Relaxed structures from a DFT study of the aqueous cleavage of the Si-O bond of Si(OSiH3)2(CH3)-OSiH3 (a cluster model of a low-k organosilicate) by water (helped by HF); 3 further explicit waters

They can include metastable forms and fragments. Learned potentials proposed many of the starting structures.

The reactants' complex (1 C, 1 F, 21 H, 7 O and 4 Si atoms, singlet), relaxed in B3LYP-D4 in a continuum of water:
34
pbc="F F F"
C -1.523 -1.452 0.417
Si 0.146 -1.208 -0.295
O 1.236 -0.813 0.883
Si 2.709 -1.409 1.383
O 0.125 0.031 -1.374
Si 1.198 0.846 -2.345
O 0.726 -2.543 -1.022
Si 1.198 -3.382 -2.357
O -0.055 3.403 0.462
F -1.76 1.108 3.236
O -3.611 1.464 1.251
O -1.976 2.032 -0.896
O 0.389 1.498 2.272
H -2.26 -1.64 -0.379
H -1.836 -0.562 0.981
H -1.52 -2.315 1.102
H 3.667 -1.38 0.254
H 3.174 -0.529 2.476
H 2.548 -2.798 1.869
H 2.158 -0.12 -2.932
H 0.417 1.512 -3.409
H 1.929 1.851 -1.539
H 0.665 -4.76 -2.257
H 2.678 -3.417 -2.41
H 0.67 -2.722 -3.576
H -0.75 2.967 -0.098
H 0.693 3.562 -0.134
H -0.815 1.265 2.811
H -4.158 2.23 1.482
H -2.993 1.355 2.006
H -1.474 1.218 -1.082
H -2.586 1.798 -0.154
H 0.284 2.21 1.575
H 0.705 0.698 1.799

The products' complex (1 C, 1 F, 21 H, 7 O and 4 Si atoms, singlet), relaxed in B3LYP-D4 in a continuum of water:
34
pbc="F F F"
C -1.837 -0.027 2.521
Si -1.023 0.609 1.004
O 0.623 0.69 1.188
Si 1.71 1.839 1.707
O -1.518 2.13 0.668
Si -1.92 3.279 -0.44
O 0.316 -0.209 -2.325
Si 1.502 0.947 -2.316
O 0.719 -3.492 -0.697
F 0.867 -2.62 -2.887
O 2.014 -1.763 0.796
O -1.781 -3.083 -0.024
O -1.33 -0.398 -0.25
H -1.459 -1.03 2.771
H -1.637 0.642 3.373
H -2.928 -0.091 2.381
H 1.751 2.964 0.747
H 3.031 1.179 1.781
H 1.306 2.336 3.044
H -0.825 4.273 -0.531
H -2.137 2.653 -1.766
H -3.163 3.949 0.009
H 2.629 0.562 -1.43
H 2.026 1.178 -3.685
H 0.867 2.181 -1.803
H 0.79 -3.101 -1.75
H 1.226 -2.841 -0.115
H 0.546 -1.154 -2.596
H 1.505 -0.931 0.894
H 2.836 -1.5 0.352
H -1.983 -3.317 0.895
H -0.248 -3.415 -0.413
H -0.751 -0.341 -1.062
H -1.727 -2.097 -0.039

An intermediate (1 C, 1 F, 21 H, 7 O and 4 Si atoms, singlet), relaxed in B3LYP-D4 in a continuum of water:
34
pbc="F F F"
C -2.453 -0.647 0.009
Si -0.704 -0.047 0.181
O -0.274 0.994 1.391
Si -0.447 2.582 1.774
O -0.808 1.271 -1.038
Si -1.968 1.862 -2.058
O 0.514 -0.819 -0.617
Si 1.201 -1.191 -2.053
O -0.394 -1.447 1.637
F 1.478 2.076 -1.371
O -0.572 -3.895 0.491
O 2.116 -0.895 2.433
O 3.051 1.118 0.782
H -3.151 0.162 0.282
H -2.657 -0.92 -1.039
H -2.682 -1.517 0.638
H -1.82 3.051 1.46
H 0.53 3.423 1.045
H -0.207 2.715 3.231
H -2.415 0.82 -3.014
H -1.356 2.987 -2.804
H -3.14 2.35 -1.293
H 0.585 -0.43 -3.168
H 2.651 -0.896 -1.993
H 1.015 -2.643 -2.305
H -0.425 -2.367 1.264
H 0.534 -1.319 1.98
H 0.526 1.78 -1.254
H 0.065 -3.989 -0.234
H -0.4 -4.655 1.069
H 2.734 -1.635 2.338
H 2.448 -0.201 1.812
H 3.915 0.901 0.4
H 2.512 1.421 0.024
